Relaxed surfaces of CdMgAs4 (Pc)

Miller indices refer to the conventional cell with roughly a = 5.5 Å, b = 5.8 Å, c = 10.4 Å, beta = 90.2°. A slab's termination, or an adsorbate's site, needn't be the most stable one. Unless it was free, the lattice is the bulk crystal's, which may come from another functional.

A (001) slab (16 As, 4 Cd and 4 Mg atoms), relaxed in r2SCAN with the first 12 atoms held:
24
Lattice="5.5837 0 0 0 5.6654 0 0 0 32.9276" pbc="T T F"
Mg 4.212 3.673 12.345
As 0.504 1.812 12.536
As 5.047 0.066 13.811
As 2.275 2.807 13.908
As 3.308 1.083 15.21
Cd 1.41 4.877 15.427
Mg 4.211 1.992 17.5
As 0.503 3.854 17.691
As 5.046 5.599 18.966
As 2.274 2.858 19.063
As 3.306 4.582 20.366
Cd 1.408 0.788 20.582
As 0.661 4.063 7.176
Mg 4.461 2.242 7.71
As 5.065 5.553 8.645
As 2.174 2.888 8.729
As 3.296 4.557 10.05
Cd 1.406 0.763 10.277
Mg 4.226 3.686 22.658
As 0.493 1.81 22.842
As 4.964 0.12 24.138
As 2.314 2.756 24.208
Cd 1.645 5.057 25.284
As 3.444 1.263 25.715

A (010) slab (16 As, 4 Cd and 4 Mg atoms), relaxed in r2SCAN:
24
Lattice="5.5837 0 0 0.0029 10.3104 0 0 0 27.2875" pbc="T T F"
As 4.877 0.173 8.038
Cd 1.329 8.965 8.033
As 3.498 8.912 9.372
As 0.642 1.464 9.595
As 2.137 4.816 10.726
Mg 3.948 6.649 10.662
As 2.274 0.058 10.882
Mg 4.383 1.547 11.535
As 0.64 6.417 11.861
As 3.348 3.77 12.535
Cd 1.443 8.75 12.888
As 5.061 5.202 13.603
As 5.06 0.047 13.684
Cd 1.441 3.594 14.4
As 3.349 8.925 14.752
As 0.638 1.262 15.426
Mg 4.384 6.702 15.752
As 2.276 5.214 16.405
Mg 3.947 1.494 16.626
As 2.138 9.971 16.561
As 0.643 6.619 17.692
As 3.496 3.757 17.916
As 4.878 5.329 19.249
Cd 1.327 3.81 19.254

A (102) slab (24 As, 6 Cd and 6 Mg atoms), relaxed in r2SCAN with the first 12 atoms held:
36
Lattice="5.6654 0 0 0 15.2013 0 0 0 23.7632" pbc="T T F"
As 2.807 5.345 10.977
As 2.858 12.945 10.977
Mg 3.673 2.862 11.143
Mg 1.992 10.462 11.143
Cd 4.877 7.012 11.506
Cd 0.788 14.612 11.506
As 1.812 1.613 12.555
As 1.083 5.47 12.634
As 3.854 9.213 12.555
As 4.582 13.07 12.634
As 0.066 3.242 12.786
As 5.599 10.843 12.786
As 3.172 2.014 6.808
As 2.493 9.614 6.808
Mg 3.47 7.437 7.741
Mg 2.195 15.038 7.741
Cd 1.157 3.111 8.06
Cd 4.508 10.711 8.06
As 1.789 5.673 8.748
As 3.876 13.273 8.748
As 4.545 2.006 8.836
As 1.12 9.607 8.836
As 0.099 7.371 9.017
As 5.567 14.971 9.017
As 2.871 1.299 14.761
As 2.794 8.899 14.761
Mg 2.074 6.392 14.903
Mg 3.591 13.993 14.903
Cd 5.035 2.827 15.33
Cd 0.631 10.428 15.33
As 4.079 5.18 16.003
As 1.586 12.781 16.003
As 1.234 1.383 16.516
As 5.538 6.838 16.469
As 4.432 8.984 16.516
As 0.127 14.439 16.469

A (10-2) slab (24 As, 6 Cd and 6 Mg atoms), relaxed in r2SCAN with the first 12 atoms held:
36
Lattice="5.6654 0 0 0 15.1971 0 0 0 23.7933" pbc="T T F"
As 0.066 3.668 10.978
As 5.599 11.267 10.978
Cd 4.877 6.194 11.111
Cd 0.788 13.793 11.111
Mg 3.673 2.06 11.489
Mg 1.992 9.659 11.489
As 1.812 3.568 12.621
As 1.083 7.441 12.558
As 3.854 11.166 12.621
As 4.582 15.04 12.558
As 2.807 5.799 12.815
As 2.858 13.398 12.815
As 5.243 6.968 6.82
As 0.423 14.566 6.82
Cd 5.01 1.561 7.648
Cd 0.656 9.159 7.648
Mg 1.552 5.848 8.086
Mg 4.113 13.446 8.086
As 1.065 3.309 8.739
As 4.601 10.908 8.739
As 3.831 6.984 8.822
As 1.835 14.583 8.822
As 2.779 1.652 9.056
As 2.887 9.251 9.056
As 5.657 0.089 14.785
Cd 0.639 2.658 14.806
As 0.008 7.687 14.785
Cd 5.027 10.256 14.806
Mg 3.517 6.223 15.312
Mg 2.149 13.822 15.312
As 4.277 3.806 15.941
As 1.389 11.404 15.941
As 4.004 0.03 16.514
As 1.662 7.629 16.514
As 2.876 2.155 16.588
As 2.79 9.753 16.588
